Relaxed crystal structures

SrPt4P6 (C2/c), relaxed in r2SCAN:
{"group": "C2/c", "cell": {"a": 8.299, "b": 8.016, "c": 11.497, "beta": 90.66}, "sites": [["Sr", "4e", 0, 0.0994, 0.25], ["Pt", "4a", 0, 0, 0], ["Pt", "4b", 0, 0.5, 0], ["Pt", "8f", 0.2148, 0.2076, 0.7502], ["P", "8f", 0.1094, 0.4794, 0.6947], ["P", "8f", 0.1376, 0.2461, 0.9488], ["P", "8f", 0.2493, 0.365, 0.447]]}

PtAsP (P213), relaxed in r2SCAN:
{"group": "P2_13", "cell": {"a": 5.866}, "sites": [["Pt", "4a", 0.9909, 0.9909, 0.9909], ["P", "4a", 0.3872, 0.3872, 0.3872], ["As", "4a", 0.6139, 0.6139, 0.6139]]}

IrPtP4 (P21/c), relaxed in r2SCAN:
{"group": "P2_1/c", "cell": {"a": 11.171, "b": 5.774, "c": 5.789, "beta": 94.7}, "sites": [["Pt", "4e", 0.131, 0.0003, 0.8311], ["Ir", "4e", 0.389, 0.0007, 0.3619], ["P", "4e", 0.0762, 0.1149, 0.2048], ["P", "4e", 0.1846, 0.8908, 0.4446], ["P", "4e", 0.3318, 0.1155, 0.9638], ["P", "4e", 0.4245, 0.8743, 0.7433]]}

IrPtP4 (Pbca), relaxed in r2SCAN:
{"group": "Pbca", "cell": {"a": 22.22, "b": 5.771, "c": 5.761}, "sites": [["Pt", "8c", 0.1861, 0.0001, 0.62], ["Ir", "8c", 0.0557, -0.0004, 0.1217], ["P", "8c", 0.2139, 0.8888, 0.2311], ["P", "8c", 0.1573, 0.1084, 0.0125], ["P", "8c", 0.0852, 0.8844, 0.5101], ["P", "8c", 0.038, 0.1252, 0.7445]]}

Ir2Pt3P10 (P21/c), relaxed in r2SCAN:
{"group": "P2_1/c", "cell": {"a": 14.039, "b": 5.762, "c": 5.754, "beta": 95.57}, "sites": [["Pt", "2b", 0.5, 0, 0], ["Pt", "4e", 0.296, 0.0003, 0.4503], ["Ir", "4e", 0.0886, -0.0005, 0.8993], ["P", "4e", 0.3405, 0.889, 0.8499], ["P", "4e", 0.2503, 0.1085, 0.0471], ["P", "4e", 0.1357, 0.8845, 0.5221], ["P", "4e", 0.0604, 0.1251, 0.27], ["P", "4e", 0.4553, 0.3896, 0.8793]]}

PtSiP4 (P21/c), relaxed in r2SCAN:
{"group": "P2_1/c", "cell": {"a": 5.72, "b": 5.737, "c": 5.748, "beta": 90.29}, "sites": [["Pt", "2a", 0, 0, 0], ["Si", "2d", 0.5, 0, 0.5], ["P", "4e", 0.1068, 0.6105, 0.8899], ["P", "4e", 0.3906, 0.3922, 0.3902]]}

OsPtP4 (P21/c), relaxed in r2SCAN:
{"group": "P2_1/c", "cell": {"a": 5.899, "b": 5.822, "c": 5.88, "beta": 109.68}, "sites": [["Os", "2a", 0, 0, 0], ["Pt", "2d", 0.5, 0, 0.5], ["P", "4e", 0.0748, 0.873, 0.401], ["P", "4e", 0.4023, 0.1166, 0.0832]]}

Ir2Pt3P10 (P21/c), relaxed in HSEsol:
{"group": "P2_1/c", "cell": {"a": 13.866, "b": 5.704, "c": 5.694, "beta": 95.43}, "sites": [["Pt", "2b", 0.5, 0, 0], ["Pt", "4e", 0.2957, 0.0004, 0.4512], ["Ir", "4e", 0.0884, -0.0008, 0.9008], ["P", "4e", 0.3405, 0.8884, 0.8502], ["P", "4e", 0.2497, 0.1092, 0.0492], ["P", "4e", 0.1357, 0.8837, 0.5246], ["P", "4e", 0.0604, 0.1251, 0.2721], ["P", "4e", 0.4551, 0.3889, 0.8788]]}

Ir2Pt3P10 (Pc), relaxed in r2SCAN:
{"group": "Pc", "cell": {"a": 27.993, "b": 5.763, "c": 5.783, "beta": 86.65}, "sites": [["Ir", "2a", 0, 0.2499, 0], ["Ir", "2a", 0.0883, 0.2503, 0.2238], ["Ir", "2a", 0.1934, 0.2494, 0.5835], ["Ir", "2a", 0.2815, 0.2512, 0.8124], ["Pt", "2a", 0.3865, 0.2509, 0.1667], ["Pt", "2a", 0.4879, 0.2502, 0.6482], ["Pt", "2a", 0.5902, 0.2499, 0.1197], ["Pt", "2a", 0.6923, 0.25, 0.5907], ["Pt", "2a", 0.7945, 0.2498, 0.0615], ["Pt", "2a", 0.8964, 0.2498, 0.5312], ["P", "2a", 0.0136, 0.1251, 0.3724], ["P", "2a", 0.9767, 0.366, 0.6191], ["P", "2a", 0.0755, 0.3736, 0.8508], ["P", "2a", 0.1109, 0.1322, 0.5994], ["P", "2a", 0.171, 0.3685, 0.2088], ["P", "2a", 0.2058, 0.1268, 0.9562], ["P", "2a", 0.2693, 0.3724, 0.4394], ["P", "2a", 0.3038, 0.1296, 0.1897], ["P", "2a", 0.3642, 0.3615, 0.7921], ["P", "2a", 0.4074, 0.1389, 0.5533], ["P", "2a", 0.4663, 0.3605, 0.0449], ["P", "2a", 0.5104, 0.1393, 0.253], ["P", "2a", 0.5678, 0.36, 0.7362], ["P", "2a", 0.6125, 0.1398, 0.5029], ["P", "2a", 0.6701, 0.3602, 0.9866], ["P", "2a", 0.7147, 0.1398, 0.1947], ["P", "2a", 0.7722, 0.3601, 0.678], ["P", "2a", 0.8168, 0.1397, 0.4446], ["P", "2a", 0.8743, 0.3608, 0.9263], ["P", "2a", 0.9192, 0.1415, 0.1327]]}
